Relaxed point defects in Nb12WO33 (C2)

Each is one defect in a periodic cell, named by the atoms that it adds and removes. Nearby atoms may have rearranged, and its site needn't be the most stable one. Unless it was free, the lattice is the bulk crystal's, which may come from another functional.

W in place of one Nb atom (Nb35O99W4, charge +1), loosely relaxed in r2SCAN:
138
Lattice="0 11.466 0 -11.2161 5.733 -0.0148 1.3762 5.733 14.8926" pbc="T T T"
W 0 4.784 -0.001
W -11.214 6.693 -0.016
W 0.001 8.608 -0.001
O -3.422 1.897 0.111
O -3.427 5.716 0.087
O -3.422 9.538 0.112
O -9.743 5.721 0.246
O -9.747 9.544 0.254
O -9.747 13.368 0.256
Nb -3.41 3.796 0.654
Nb -3.409 7.607 0.652
Nb -3.41 11.435 0.656
O -5.203 3.821 1.191
O -5.201 7.639 1.192
O -5.206 11.463 1.197
O -0.271 1.942 1.453
O -7.184 5.724 1.512
O -0.272 5.767 1.453
O -7.189 9.546 1.513
O -0.275 9.592 1.453
O -7.189 13.365 1.514
Nb -6.99 7.629 2.033
Nb -6.996 11.45 2.02
Nb -6.993 15.273 2.029
O -2.607 3.839 2.302
O -2.606 7.642 2.301
O -2.624 11.475 2.317
O -8.931 7.65 2.564
O -8.93 11.477 2.559
O -8.933 15.304 2.561
O 0.088 3.858 3.416
Nb -10.567 7.691 3.414
O 0.088 7.679 3.416
Nb -10.566 11.514 3.412
O 0.077 11.502 3.424
Nb -10.568 15.336 3.413
O -6.393 7.634 3.734
O -6.394 11.43 3.737
O -6.396 15.253 3.729
O -1.533 5.762 4.021
O -1.542 9.586 4.022
O -1.541 13.405 4.021
Nb -2.026 3.855 4.262
Nb -2.027 7.675 4.261
Nb -2.027 11.499 4.265
O -3.763 7.652 4.844
O -3.761 15.294 4.846
O -3.758 11.471 4.888
O -10.016 7.674 5.176
O -9.986 11.497 5.17
O -10.016 15.32 5.175
O -5.643 5.682 5.451
O -5.644 9.512 5.48
O -5.646 13.326 5.463
Nb -5.624 11.343 5.623
Nb -5.603 7.512 5.665
Nb -5.606 15.165 5.659
O -1.206 3.853 6.008
O -1.208 7.667 6.008
O -1.232 11.495 6.03
O -7.493 7.628 6.328
O -7.492 15.301 6.329
O -7.469 11.47 6.361
Nb -9.188 11.488 7.027
Nb -9.189 15.313 7.027
Nb -9.189 19.126 7.027
O -9.716 9.578 7.145
O -9.718 13.402 7.145
O -9.751 17.222 7.15
O -4.921 7.622 7.453
O -4.907 11.424 7.511
O -4.919 15.226 7.452
O -0.13 5.757 7.748
O -0.146 9.584 7.753
O -0.145 13.394 7.753
Nb -0.662 3.842 7.852
Nb -0.666 7.669 7.853
Nb -0.681 11.487 7.865
O -2.362 7.679 8.568
O -2.42 11.455 8.58
O -2.358 15.265 8.565
O -8.598 11.496 8.873
O -8.634 15.323 8.874
O -8.632 19.134 8.874
Nb -4.237 7.497 9.231
W -4.246 11.353 9.198
Nb -4.237 15.143 9.224
O -4.201 9.581 9.374
O -4.195 13.264 9.391
O -4.195 17.136 9.399
O 0.173 7.668 9.706
O 0.136 11.499 9.715
O 0.174 15.327 9.707
O -6.062 7.69 10.047
O -6.011 11.46 10.018
O -6.067 15.271 10.046
Nb -7.791 11.5 10.608
Nb -7.815 15.322 10.613
Nb -7.813 19.148 10.612
O -8.283 9.592 10.855
O -8.282 13.403 10.854
O -8.297 17.232 10.853
O -3.444 7.656 11.139
O -3.468 11.427 11.09
O -3.44 15.231 11.141
Nb 0.734 7.687 11.462
O -9.886 11.503 11.451
Nb 0.728 11.514 11.467
O -9.922 15.323 11.457
Nb 0.734 15.34 11.463
O -9.921 19.148 11.457
O -0.902 7.641 12.311
O -0.916 11.479 12.304
O -0.902 15.315 12.313
O -7.215 11.478 12.558
O -7.241 15.305 12.572
O -7.24 19.113 12.572
Nb -2.845 7.63 12.845
Nb -2.859 11.447 12.812
Nb -2.844 15.267 12.845
O -2.65 9.548 13.344
O -2.651 13.358 13.343
O -9.566 13.411 13.425
O -9.572 17.236 13.423
O -2.655 17.188 13.355
O -9.563 21.059 13.424
O -4.635 11.463 13.654
O -4.637 15.287 13.671
O -4.637 19.105 13.671
Nb -6.427 11.44 14.217
Nb -6.43 15.26 14.215
Nb -6.431 19.083 14.216
O -0.091 9.543 14.621
O -0.091 13.369 14.618
O -0.094 17.188 14.627
O -6.417 13.362 14.757
O -6.418 17.185 14.767
O -6.417 21.009 14.756
